Relaxed surfaces of PtNi (Pm)

Miller indices refer to the conventional cell with roughly a = 4.6 Å, b = 5.4 Å, c = 23.8 Å, beta = 92.7°. A slab's termination, or an adsorbate's site, needn't be the most stable one. Unless it was free, the lattice is the bulk crystal's, which may come from another functional.

A (001) slab (22 Ni and 22 Pt atoms, net moment 26.7 μB), relaxed in r2SCAN with the first 20 atoms held:
44
Lattice="4.584 0 0 0 5.3707 0 0 0 35.5498" pbc="T T F"
Pt 4.558 0 5.883
Pt 2.26 1.348 5.88
Pt 4.567 2.685 5.879
Pt 2.26 4.022 5.88
Ni 1.477 2.685 8.187
Pt 1.503 0 8.309
Pt 3.797 1.358 8.258
Pt 3.797 4.013 8.258
Ni 2.998 0 10.381
Ni 0.73 1.325 10.355
Pt 2.915 2.685 10.389
Ni 0.73 4.045 10.355
Pt 4.582 0 12.491
Ni 2.289 1.295 12.465
Pt 4.576 2.685 12.468
Ni 2.289 4.075 12.465
Ni 1.599 0 14.58
Ni 3.898 1.323 14.585
Pt 1.614 2.685 14.569
Ni 3.898 4.048 14.585
Pt 3.157 0 16.651
Ni 0.909 1.318 16.658
Pt 3.226 2.685 16.69
Ni 0.909 4.053 16.658
Pt 0.257 2.685 18.828
Pt 0.322 0 18.861
Ni 2.572 1.317 18.855
Ni 2.572 4.053 18.855
Ni 1.876 0 20.924
Ni 4.164 1.325 20.929
Pt 1.872 2.685 20.948
Ni 4.164 4.046 20.929
Pt 3.456 0 23.025
Ni 1.17 1.315 23.05
Ni 1.17 4.056 23.05
Pt 3.52 2.685 23.081
Ni 0.461 0 25.065
Ni 2.68 1.335 25.085
Ni 0.492 2.685 25.071
Ni 2.68 4.036 25.085
Pt 4.259 1.343 27.147
Pt 4.259 4.028 27.147
Pt 1.965 0 27.174
Pt 1.968 2.685 27.18

A (001) slab with H2O added as an adsorbate (2 H, 44 Ni, 1 O and 44 Pt atoms, net moment 53.3 μB), relaxed in r2SCAN with the first 48 atoms held:
91
Lattice="4.584 5.3707 0 -4.584 5.3707 0 0 0 35.5498" pbc="T T F"
Pt -0.33 1.343 5.902
Pt 1.963 2.685 5.87
Pt -0.33 4.028 5.902
Pt -2.624 5.371 5.876
Pt 1.96 5.371 5.876
Pt -0.33 6.714 5.902
Pt 1.963 8.056 5.87
Pt -0.33 9.398 5.902
Ni 0.487 2.685 7.978
Ni -1.908 4.036 7.965
Ni 2.676 4.036 7.965
Ni -4.129 5.371 7.985
Ni 0.455 5.371 7.985
Ni -1.908 6.705 7.965
Ni 2.676 6.705 7.965
Ni 0.487 8.056 7.978
Pt -1.068 2.685 9.969
Ni -3.42 4.056 10
Ni 1.164 4.056 10
Pt -1.132 5.371 10.026
Pt 3.452 5.371 10.026
Ni -3.42 6.685 10
Ni 1.164 6.685 10
Pt -1.068 8.056 9.969
Ni -0.422 1.325 12.118
Pt 1.87 2.685 12.099
Ni -0.422 4.046 12.118
Ni -2.71 5.371 12.122
Ni 1.874 5.371 12.122
Ni -0.422 6.695 12.118
Pt 1.87 8.056 12.099
Ni -0.422 9.417 12.118
Pt 0.255 2.685 14.218
Ni -2.014 4.053 14.192
Ni 2.57 4.053 14.192
Pt -4.263 5.371 14.186
Pt 0.321 5.371 14.186
Ni -2.014 6.689 14.192
Ni 2.57 6.689 14.192
Pt 0.255 8.056 14.218
Ni 0.908 1.319 16.39
Pt -1.358 2.685 16.358
Ni 0.908 4.052 16.39
Pt -1.429 5.371 16.399
Pt 3.155 5.371 16.399
Ni 0.908 6.689 16.39
Pt -1.358 8.056 16.358
Ni 0.908 9.423 16.39
Ni -0.689 1.323 18.465
Pt 1.611 2.685 18.479
Ni -0.688 4.049 18.464
Ni -2.988 5.371 18.466
Ni 1.596 5.371 18.466
Ni -0.688 6.692 18.464
Pt 1.611 8.057 18.479
Ni -0.689 9.418 18.465
Pt 0 0 20.551
Pt -0.016 2.686 20.579
Ni -2.297 4.078 20.579
Ni 2.287 4.08 20.579
Pt 0.002 5.371 20.555
Ni -2.297 6.663 20.579
Ni 2.287 6.662 20.579
Pt -0.016 8.055 20.579
Ni 0.719 1.327 22.693
Pt -1.68 2.694 22.654
Ni 0.723 4.045 22.7
Ni -1.58 5.371 22.672
Ni 2.996 5.371 22.673
Ni 0.723 6.696 22.7
Pt -1.68 8.047 22.654
Ni 0.719 9.415 22.693
Pt -3.088 5.371 24.738
Pt -0.795 1.358 24.78
Pt -0.794 4.014 24.799
Pt 1.496 5.371 24.754
Pt -0.794 6.727 24.799
Pt -0.795 9.384 24.78
Ni 1.47 2.685 24.857
Ni 1.47 8.056 24.857
Pt -0.022 2.677 27.165
Pt -2.336 4.019 27.168
Pt 2.258 4.018 27.158
Pt -0.037 5.371 27.166
Pt 4.55 5.371 27.155
Pt -2.336 6.722 27.168
Pt 2.258 6.724 27.158
Pt -0.022 8.065 27.165
H -0.744 4.606 29.733
O -0.157 5.371 29.67
H -0.744 6.135 29.733

A (001) slab with H2O added as an adsorbate (2 H, 44 Ni, 1 O and 44 Pt atoms, net moment 53.7 μB), relaxed in r2SCAN with the first 48 atoms held:
91
Lattice="4.584 5.3707 0 -4.584 5.3707 0 0 0 35.5498" pbc="T T F"
Pt -0.33 1.343 5.902
Pt 1.963 2.685 5.87
Pt -0.33 4.028 5.902
Pt -2.624 5.371 5.876
Pt 1.96 5.371 5.876
Pt -0.33 6.714 5.902
Pt 1.963 8.056 5.87
Pt -0.33 9.398 5.902
Ni 0.487 2.685 7.978
Ni -1.908 4.036 7.965
Ni 2.676 4.036 7.965
Ni -4.129 5.371 7.985
Ni 0.455 5.371 7.985
Ni -1.908 6.705 7.965
Ni 2.676 6.705 7.965
Ni 0.487 8.056 7.978
Pt -1.068 2.685 9.969
Ni -3.42 4.056 10
Ni 1.164 4.056 10
Pt -1.132 5.371 10.026
Pt 3.452 5.371 10.026
Ni -3.42 6.685 10
Ni 1.164 6.685 10
Pt -1.068 8.056 9.969
Ni -0.422 1.325 12.118
Pt 1.87 2.685 12.099
Ni -0.422 4.046 12.118
Ni -2.71 5.371 12.122
Ni 1.874 5.371 12.122
Ni -0.422 6.695 12.118
Pt 1.87 8.056 12.099
Ni -0.422 9.417 12.118
Pt 0.255 2.685 14.218
Ni -2.014 4.053 14.192
Ni 2.57 4.053 14.192
Pt -4.263 5.371 14.186
Pt 0.321 5.371 14.186
Ni -2.014 6.689 14.192
Ni 2.57 6.689 14.192
Pt 0.255 8.056 14.218
Ni 0.908 1.319 16.39
Pt -1.358 2.685 16.358
Ni 0.908 4.052 16.39
Pt -1.429 5.371 16.399
Pt 3.155 5.371 16.399
Ni 0.908 6.689 16.39
Pt -1.358 8.056 16.358
Ni 0.908 9.423 16.39
Ni -0.688 1.322 18.464
Pt 1.612 2.685 18.478
Ni -0.688 4.048 18.464
Ni -2.987 5.371 18.466
Ni 1.598 5.371 18.467
Ni -0.689 6.693 18.465
Pt 1.609 8.057 18.479
Ni -0.69 9.419 18.465
Pt -0.011 2.685 20.578
Ni -2.296 4.078 20.578
Ni 2.287 4.076 20.586
Pt -4.582 5.37 20.551
Pt 0.002 5.371 20.553
Ni -2.296 6.663 20.584
Ni 2.288 6.664 20.577
Pt -0.019 8.056 20.58
Pt -1.676 2.685 22.647
Ni 0.73 1.317 22.694
Ni 0.73 4.047 22.692
Ni -1.579 5.369 22.676
Ni 3.006 5.377 22.668
Ni 0.716 6.707 22.691
Pt -1.687 8.05 22.666
Ni 0.719 9.41 22.696
Pt -3.082 5.357 24.748
Pt 1.502 5.394 24.729
Pt -0.772 1.365 24.784
Pt -0.786 4.017 24.781
Pt -0.786 6.733 24.807
Ni 1.482 8.065 24.846
Pt -0.806 9.393 24.786
Ni 1.478 2.69 24.911
Pt -0.014 0.016 27.153
Pt -0.004 2.708 27.159
Pt -2.306 4.033 27.17
Pt 2.277 4.053 27.164
Pt -0.003 5.386 27.157
Pt -2.302 6.739 27.164
Pt 2.278 6.74 27.167
Pt 0.006 8.081 27.167
O -2.221 6.61 29.716
H -2.311 5.649 29.753
H -1.272 6.765 29.794

A (001) slab with H2O added as an adsorbate (2 H, 44 Ni, 1 O and 44 Pt atoms, net moment 53.4 μB), relaxed in r2SCAN with the first 40 atoms held:
91
Lattice="4.584 5.3707 0 -4.584 5.3707 0 0 0 35.5498" pbc="T T F"
Pt -0.017 2.685 5.879
Pt -2.324 4.022 5.88
Pt 2.26 4.022 5.88
Pt -0.026 5.371 5.883
Pt 4.558 5.371 5.883
Pt -2.324 6.719 5.88
Pt 2.26 6.719 5.88
Pt -0.017 8.056 5.879
Ni 1.477 2.685 8.187
Ni 1.477 8.056 8.187
Pt -0.787 1.358 8.258
Pt -0.787 4.013 8.258
Pt -3.081 5.371 8.309
Pt 1.503 5.371 8.309
Pt -0.787 6.728 8.258
Pt -0.787 9.384 8.258
Ni 0.73 1.325 10.355
Pt -1.669 2.685 10.389
Ni 0.73 4.045 10.355
Ni -1.586 5.371 10.381
Ni 2.998 5.371 10.381
Ni 0.73 6.696 10.355
Pt -1.669 8.056 10.389
Ni 0.73 9.416 10.355
Pt -0.008 2.685 12.468
Ni -2.296 4.075 12.465
Ni 2.289 4.075 12.465
Pt -0.002 5.371 12.491
Pt 4.582 5.371 12.491
Ni -2.296 6.666 12.465
Ni 2.289 6.666 12.465
Pt -0.008 8.056 12.468
Ni -0.686 1.323 14.585
Pt 1.614 2.685 14.569
Ni -0.686 4.048 14.585
Ni -2.985 5.371 14.58
Ni 1.599 5.371 14.58
Ni -0.686 6.694 14.585
Pt 1.614 8.056 14.569
Ni -0.686 9.418 14.585
Ni 0.911 1.318 16.657
Pt -1.355 2.685 16.691
Ni 0.911 4.053 16.657
Pt -1.426 5.371 16.65
Pt 3.158 5.371 16.65
Ni 0.911 6.688 16.657
Pt -1.355 8.056 16.691
Ni 0.911 9.424 16.657
Pt 0.26 2.685 18.829
Pt 0.261 8.056 18.829
Ni -2.009 4.054 18.855
Ni 2.575 4.054 18.854
Pt -4.259 5.371 18.86
Pt 0.325 5.371 18.86
Ni -2.009 6.688 18.854
Ni 2.575 6.688 18.855
Ni -0.418 1.325 20.928
Pt 1.876 2.685 20.948
Ni -0.418 4.046 20.928
Ni -2.704 5.371 20.924
Ni 1.88 5.371 20.924
Ni -0.418 6.694 20.928
Pt 1.876 8.056 20.948
Ni -0.418 9.418 20.928
Pt -1.123 5.372 23.025
Pt 3.461 5.37 23.025
Pt -1.057 2.685 23.082
Ni -3.407 4.056 23.051
Ni 1.175 4.055 23.051
Ni -3.409 6.686 23.051
Ni 1.177 6.685 23.051
Pt -1.056 8.056 23.076
Ni 0.509 2.685 25.077
Ni -1.899 4.037 25.083
Ni 2.679 4.02 25.089
Ni -4.121 5.374 25.061
Ni 0.463 5.367 25.061
Ni -1.905 6.721 25.089
Ni 2.685 6.705 25.083
Ni 0.496 8.056 25.065
Pt -0.324 1.341 27.147
Pt -0.324 4.03 27.147
Pt -0.317 6.712 27.146
Pt -0.317 9.401 27.146
Pt 1.969 2.685 27.205
Pt -2.616 5.368 27.171
Pt 1.968 5.374 27.171
Pt 1.972 8.056 27.179
O 2.148 2.685 29.839
H 2.739 3.447 29.871
H -1.845 7.294 29.871

A (001) slab with NH3 added as an adsorbate (3 H, 1 N, 44 Ni and 44 Pt atoms, net moment 53.2 μB), relaxed in r2SCAN with the first 48 atoms held:
92
Lattice="4.584 5.3707 0 -4.584 5.3707 0 0 0 35.5498" pbc="T T F"
Pt -0.33 1.343 5.902
Pt 1.963 2.685 5.87
Pt -0.33 4.028 5.902
Pt -2.624 5.371 5.876
Pt 1.96 5.371 5.876
Pt -0.33 6.714 5.902
Pt 1.963 8.056 5.87
Pt -0.33 9.398 5.902
Ni 0.487 2.685 7.978
Ni -1.908 4.036 7.965
Ni 2.676 4.036 7.965
Ni -4.129 5.371 7.985
Ni 0.455 5.371 7.985
Ni -1.908 6.705 7.965
Ni 2.676 6.705 7.965
Ni 0.487 8.056 7.978
Pt -1.068 2.685 9.969
Ni -3.42 4.056 10
Ni 1.164 4.056 10
Pt -1.132 5.371 10.026
Pt 3.452 5.371 10.026
Ni -3.42 6.685 10
Ni 1.164 6.685 10
Pt -1.068 8.056 9.969
Ni -0.422 1.325 12.118
Pt 1.87 2.685 12.099
Ni -0.422 4.046 12.118
Ni -2.71 5.371 12.122
Ni 1.874 5.371 12.122
Ni -0.422 6.695 12.118
Pt 1.87 8.056 12.099
Ni -0.422 9.417 12.118
Pt 0.255 2.685 14.218
Ni -2.014 4.053 14.192
Ni 2.57 4.053 14.192
Pt -4.263 5.371 14.186
Pt 0.321 5.371 14.186
Ni -2.014 6.689 14.192
Ni 2.57 6.689 14.192
Pt 0.255 8.056 14.218
Ni 0.908 1.319 16.39
Pt -1.358 2.685 16.358
Ni 0.908 4.052 16.39
Pt -1.429 5.371 16.399
Pt 3.155 5.371 16.399
Ni 0.908 6.689 16.39
Pt -1.358 8.056 16.358
Ni 0.908 9.423 16.39
Ni -0.686 1.326 18.463
Pt 1.613 2.685 18.479
Ni -0.685 4.052 18.465
Ni -2.984 5.372 18.466
Ni 1.6 5.372 18.47
Ni -0.685 6.692 18.465
Pt 1.613 8.058 18.479
Ni -0.686 9.418 18.463
Pt -4.578 5.373 20.546
Pt -0.012 2.691 20.58
Ni -2.292 4.083 20.58
Ni 2.291 4.083 20.577
Pt 0.009 5.373 20.559
Ni -2.292 6.664 20.58
Ni 2.291 6.664 20.578
Pt -0.012 8.056 20.58
Pt -1.68 2.7 22.649
Pt -1.68 8.05 22.649
Ni 0.722 1.329 22.689
Ni 0.721 4.051 22.715
Ni -1.567 5.375 22.679
Ni 2.997 5.375 22.667
Ni 0.721 6.698 22.715
Ni 0.722 9.42 22.69
Pt -3.084 5.376 24.738
Pt -0.79 1.363 24.769
Ni 1.476 2.689 24.848
Pt -0.789 4.021 24.82
Pt 1.504 5.375 24.777
Pt -0.788 6.731 24.821
Ni 1.476 8.063 24.849
Pt -0.79 9.388 24.77
Pt -0.033 2.671 27.167
Pt -2.353 4.023 27.166
Pt 2.252 4.02 27.165
Pt -0.051 5.378 27.226
Pt 4.538 5.378 27.16
Pt -2.354 6.734 27.163
Pt 2.253 6.736 27.161
Pt -0.033 8.084 27.168
N -0.027 5.376 29.353
H -0.446 4.511 29.676
H 0.933 5.444 29.673
H -0.566 6.171 29.679
